Relaxed surfaces of Mn2Ga3 (P4/m)

Miller indices refer to the conventional cell with roughly a = 6.1 Å, c = 3.8 Å. A slab's termination, or an adsorbate's site, needn't be the most stable one. Unless it was free, the lattice is the bulk crystal's, which may come from another functional.

A (121) slab with N added as an adsorbate (48 Ga, 32 Mn and 1 N atoms, net moment 0.9 μB), relaxed in r2SCAN with the first 40 atoms held:
81
Lattice="9.7312 0 0 -3.9524 13.2924 0 0 0 21.1485" pbc="T T F"
Ga 5.749 1.74 5.629
Ga -1.093 8.386 5.629
Ga 8.497 1.037 5.673
Ga 7.661 3.804 5.713
Ga 1.655 7.683 5.673
Ga 0.819 10.45 5.713
Ga 3.084 2.429 5.825
Ga 2.404 5.051 5.821
Ga 6.798 6.304 5.845
Ga 5.973 9.075 5.825
Ga 5.293 11.697 5.821
Ga -0.043 12.95 5.845
Mn 1.374 0.353 5.905
Mn 4.263 7 5.905
Mn 4.975 4.25 6.036
Mn -0.296 5.883 5.955
Mn -1.867 10.897 6.036
Mn 2.593 12.529 5.955
Mn 0.423 3.06 6.078
Mn 3.312 9.706 6.078
Mn 4.274 1.229 8.133
Ga 1.672 1.889 8.131
Ga 8.613 2.574 8.14
Ga 0.839 4.672 8.092
Mn 7.164 7.875 8.133
Ga 4.561 8.535 8.131
Ga 1.772 9.22 8.14
Ga 3.728 11.318 8.092
Mn 9.455 0.076 8.226
Ga 6.804 0.545 8.229
Ga 5.983 3.264 8.22
Mn 7.894 5.121 8.244
Ga 5.285 5.902 8.194
Mn 2.613 6.722 8.226
Ga -0.038 7.191 8.229
Ga -0.859 9.91 8.22
Mn 1.052 11.768 8.244
Ga -1.557 12.548 8.194
Mn 3.339 3.929 8.33
Mn 6.229 10.575 8.33
Mn 7.15 2.087 10.33
Mn 0.329 8.744 10.315
Ga 5.235 0.112 10.439
Mn 2.622 0.883 10.421
Ga 4.522 2.753 10.448
Ga 3.7 5.47 10.419
Mn 1.043 5.943 10.418
Ga -1.63 6.76 10.45
Mn 5.501 7.535 10.407
Ga -2.318 9.405 10.421
Ga -3.134 12.114 10.416
Mn 3.956 12.607 10.439
Ga -0.042 1.372 10.516
Ga 1.886 3.445 10.492
Ga -0.904 4.134 10.516
Mn 6.229 4.788 10.52
Ga 4.78 10.093 10.514
Ga 2.021 10.788 10.513
Mn -0.593 11.437 10.527
Ga 2.825 7.985 10.553
Mn 0.331 2.992 12.576
Mn -1.328 8.401 12.605
Mn 3.229 9.596 12.558
Mn 0.99 0.133 12.677
Ga 8.156 0.992 12.728
Mn 5.511 1.774 12.707
Mn -0.607 5.674 12.739
Mn 3.962 6.782 12.689
Ga 7.418 3.599 12.85
Ga 6.595 6.363 12.806
Ga 1.262 7.602 12.835
Ga 0.586 10.173 12.754
Mn 2.263 12.282 12.822
Ga 2.823 2.3 12.865
Ga 5.708 8.846 12.948
Ga -0.451 12.95 12.857
Ga 4.774 4.308 13.049
Ga 2 5.002 12.962
Ga -2.161 10.883 13.043
Ga 4.865 11.613 13.001
N 5.138 0.205 13.677

A (121) slab with N added as an adsorbate (48 Ga, 32 Mn and 1 N atoms, net moment 0.4 μB), relaxed in r2SCAN with the first 40 atoms held:
81
Lattice="9.7312 0 0 -3.9524 13.2924 0 0 0 21.1485" pbc="T T F"
Ga 5.749 1.74 5.629
Ga -1.093 8.386 5.629
Ga 8.497 1.037 5.673
Ga 7.661 3.804 5.713
Ga 1.655 7.683 5.673
Ga 0.819 10.45 5.713
Ga 3.084 2.429 5.825
Ga 2.404 5.051 5.821
Ga 6.798 6.304 5.845
Ga 5.973 9.075 5.825
Ga 5.293 11.697 5.821
Ga -0.043 12.95 5.845
Mn 1.374 0.353 5.905
Mn 4.263 7 5.905
Mn 4.975 4.25 6.036
Mn -0.296 5.883 5.955
Mn -1.867 10.897 6.036
Mn 2.593 12.529 5.955
Mn 0.423 3.06 6.078
Mn 3.312 9.706 6.078
Mn 4.274 1.229 8.133
Ga 1.672 1.889 8.131
Ga 8.613 2.574 8.14
Ga 0.839 4.672 8.092
Mn 7.164 7.875 8.133
Ga 4.561 8.535 8.131
Ga 1.772 9.22 8.14
Ga 3.728 11.318 8.092
Mn 9.455 0.076 8.226
Ga 6.804 0.545 8.229
Ga 5.983 3.264 8.22
Mn 7.894 5.121 8.244
Ga 5.285 5.902 8.194
Mn 2.613 6.722 8.226
Ga -0.038 7.191 8.229
Ga -0.859 9.91 8.22
Mn 1.052 11.768 8.244
Ga -1.557 12.548 8.194
Mn 3.339 3.929 8.33
Mn 6.229 10.575 8.33
Mn 0.307 8.739 10.321
Mn 2.588 0.882 10.392
Mn 7.158 2.099 10.358
Ga 3.692 5.471 10.418
Mn 1.051 5.948 10.422
Ga -1.636 6.762 10.447
Mn 5.479 7.539 10.4
Ga -2.341 9.397 10.422
Ga -3.16 12.109 10.409
Mn 3.933 12.595 10.446
Ga 5.217 0.121 10.476
Ga -0.068 1.361 10.51
Ga 4.522 2.748 10.464
Ga 1.9 3.438 10.511
Ga -0.893 4.139 10.493
Mn 6.22 4.8 10.488
Ga 2.808 7.998 10.548
Ga 4.75 10.08 10.496
Mn -0.63 11.432 10.48
Ga 1.966 10.799 10.554
Mn 0.347 2.968 12.533
Mn -1.335 8.41 12.612
Mn 3.207 9.603 12.584
Mn 1.04 0.118 12.663
Mn 5.499 1.751 12.713
Ga 7.403 3.63 12.744
Mn -0.604 5.676 12.742
Mn 3.925 6.788 12.687
Ga -0.341 12.965 12.74
Ga 6.568 6.347 12.781
Ga 1.241 7.628 12.836
Ga 0.535 10.251 12.818
Mn 2.21 12.355 12.849
Ga 2.816 2.188 12.941
Ga 5.706 8.849 12.936
Ga 4.905 11.586 12.928
Ga 8.296 1.024 12.985
Ga 4.717 4.271 13.01
Ga 1.989 4.98 12.974
Ga -2.11 10.909 13.015
N 6.582 0.645 13.727

A (121) slab (48 Ga and 32 Mn atoms), relaxed in r2SCAN with the first 40 atoms held:
80
Lattice="9.7312 0 0 -3.9524 13.2924 0 0 0 21.1485" pbc="T T F"
Ga 5.749 1.74 5.629
Ga -1.093 8.386 5.629
Ga 8.497 1.037 5.673
Ga 7.661 3.804 5.713
Ga 1.655 7.683 5.673
Ga 0.819 10.45 5.713
Ga 3.084 2.429 5.825
Ga 2.404 5.051 5.821
Ga 6.798 6.304 5.845
Ga 5.973 9.075 5.825
Ga 5.293 11.697 5.821
Ga -0.043 12.95 5.845
Mn 1.374 0.353 5.905
Mn 4.263 7 5.905
Mn 4.975 4.25 6.036
Mn -0.296 5.883 5.955
Mn -1.867 10.897 6.036
Mn 2.593 12.529 5.955
Mn 0.423 3.06 6.078
Mn 3.312 9.706 6.078
Mn 4.274 1.229 8.133
Ga 1.672 1.889 8.131
Ga 8.613 2.574 8.14
Ga 0.839 4.672 8.092
Mn 7.164 7.875 8.133
Ga 4.561 8.535 8.131
Ga 1.772 9.22 8.14
Ga 3.728 11.318 8.092
Mn 9.455 0.076 8.226
Ga 6.804 0.545 8.229
Ga 5.983 3.264 8.22
Mn 7.894 5.121 8.244
Ga 5.285 5.902 8.194
Mn 2.613 6.722 8.226
Ga -0.038 7.191 8.229
Ga -0.859 9.91 8.22
Mn 1.052 11.768 8.244
Ga -1.557 12.548 8.194
Mn 3.339 3.929 8.33
Mn 6.229 10.575 8.33
Mn 7.151 2.089 10.319
Mn 0.308 8.735 10.317
Mn 2.594 0.89 10.402
Ga 4.51 2.753 10.428
Ga 3.688 5.469 10.42
Mn 1.037 5.943 10.42
Mn 5.484 7.536 10.402
Ga -2.333 9.399 10.426
Ga -3.156 12.113 10.42
Mn 3.922 12.589 10.42
Ga 5.204 0.114 10.451
Ga 1.878 3.44 10.508
Ga -0.911 4.129 10.517
Mn 6.218 4.791 10.511
Ga -1.638 6.76 10.451
Ga 4.763 10.086 10.506
Ga 1.975 10.776 10.519
Mn -0.625 11.437 10.507
Ga -0.082 1.342 10.555
Ga 2.808 7.99 10.555
Mn 5.512 1.764 12.617
Mn 0.331 2.954 12.57
Mn -1.333 8.411 12.612
Mn 3.217 9.602 12.571
Mn 1.049 0.133 12.69
Mn -0.617 5.666 12.743
Mn 3.937 6.781 12.691
Ga 8.09 0.969 12.843
Ga 7.4 3.592 12.818
Ga 6.574 6.358 12.799
Ga 1.24 7.614 12.834
Ga 0.555 10.236 12.82
Mn 2.269 12.315 12.751
Ga -0.27 13.004 12.797
Ga 2.827 2.212 12.936
Ga 5.716 8.861 12.932
Ga 4.736 4.277 13.012
Ga 1.989 4.981 12.972
Ga -2.104 10.923 13.02
Ga 4.879 11.626 12.97
